Relaxed crystal structures

SrPtF6 (R-3m), relaxed in r2SCAN:
{"group": "R-3m", "cell": {"a": 7.232, "c": 7.043}, "sites": [["Sr", "3b", 0, 0, 0.5], ["Pt", "3a", 0, 0, 0], ["F", "18h", 0.119, 0.881, 0.1764]]}

SrNiF6 (R-3), relaxed in r2SCAN:
{"group": "R-3", "cell": {"a": 7.045, "c": 6.627}, "sites": [["Sr", "3a", 0, 0, 0], ["Ni", "3b", 0, 0, 0.5], ["F", "18f", 0.0764, 0.8485, 0.6616]]}

SrNiF6 (R-3), relaxed in HSE06:
{"group": "R-3", "cell": {"a": 7.179, "c": 6.659}, "sites": [["Sr", "3a", 0, 0, 0], ["Ni", "3b", 0, 0, 0.5], ["F", "18f", 0.1055, 0.8794, 0.6598]]}

SrCuF6 (P-1), relaxed in r2SCAN:
{"group": "P-1", "cell": {"a": 4.694, "b": 4.483, "c": 4.811, "alpha": 100.25, "beta": 98.33, "gamma": 98.48}, "sites": [["Cu", "1a", 0, 0, 0], ["Sr", "1h", 0.5, 0.5, 0.5], ["F", "2i", 0.2478, 0.9265, 0.3225], ["F", "2i", 0.3157, 0.2372, 0.9431], ["F", "2i", 0.9366, 0.3252, 0.2397]]}

SrMnF6 (R-3), relaxed in r2SCAN:
{"group": "R-3", "cell": {"a": 7.065, "c": 6.758}, "sites": [["Sr", "3a", 0, 0, 0], ["Mn", "3b", 0, 0, 0.5], ["F", "18f", 0.0808, 0.8492, 0.6616]]}

SrMnO4 (I41/a), relaxed in r2SCAN:
{"group": "I4_1/a", "origin": 2, "cell": {"a": 5.162, "c": 12.356}, "sites": [["Mn", "4a", 0, 0.25, 0.125], ["Sr", "4b", 0, 0.25, 0.625], ["O", "16f", 0.1051, 0.007, 0.1983]]}

SrCoF6 (R-3), relaxed in r2SCAN:
{"group": "R-3", "cell": {"a": 7.009, "c": 6.689}, "sites": [["Sr", "3a", 0, 0, 0], ["Co", "3b", 0, 0, 0.5], ["F", "18f", 0.083, 0.2316, 0.6601]]}

SrNiF6 (P42/mcm), relaxed in r2SCAN:
{"group": "P4_2/mcm", "cell": {"a": 4.8, "c": 9.093}, "sites": [["Sr", "2b", 0, 0, 0.25], ["Ni", "2c", 0.5, 0.5, 0], ["F", "4j", 0.2362, 0.2362, 0.5], ["F", "8o", 0.3153, 0.3153, 0.1363]]}

SrNiF6 (P2/c), no spin, relaxed in r2SCAN:
{"group": "P2/c", "cell": {"a": 4.648, "b": 4.612, "c": 9.365, "beta": 103.02}, "sites": [["Sr", "2e", 0, 0.1255, 0.25], ["Ni", "2b", 0.5, 0.5, 0], ["F", "4g", 0.1966, 0.7189, 0.0186], ["F", "4g", 0.4059, 0.2226, 0.1115], ["F", "4g", 0.2687, 0.3502, 0.839]]}

SrNiF6 (R-3), relaxed in r2SCAN:
{"group": "R-3", "cell": {"a": 5.109, "c": 14.239}, "sites": [["Ni", "3a", 0, 0, 0], ["Sr", "3b", 0, 0, 0.5], ["F", "18f", 0.3078, 0.2463, 0.0724]]}
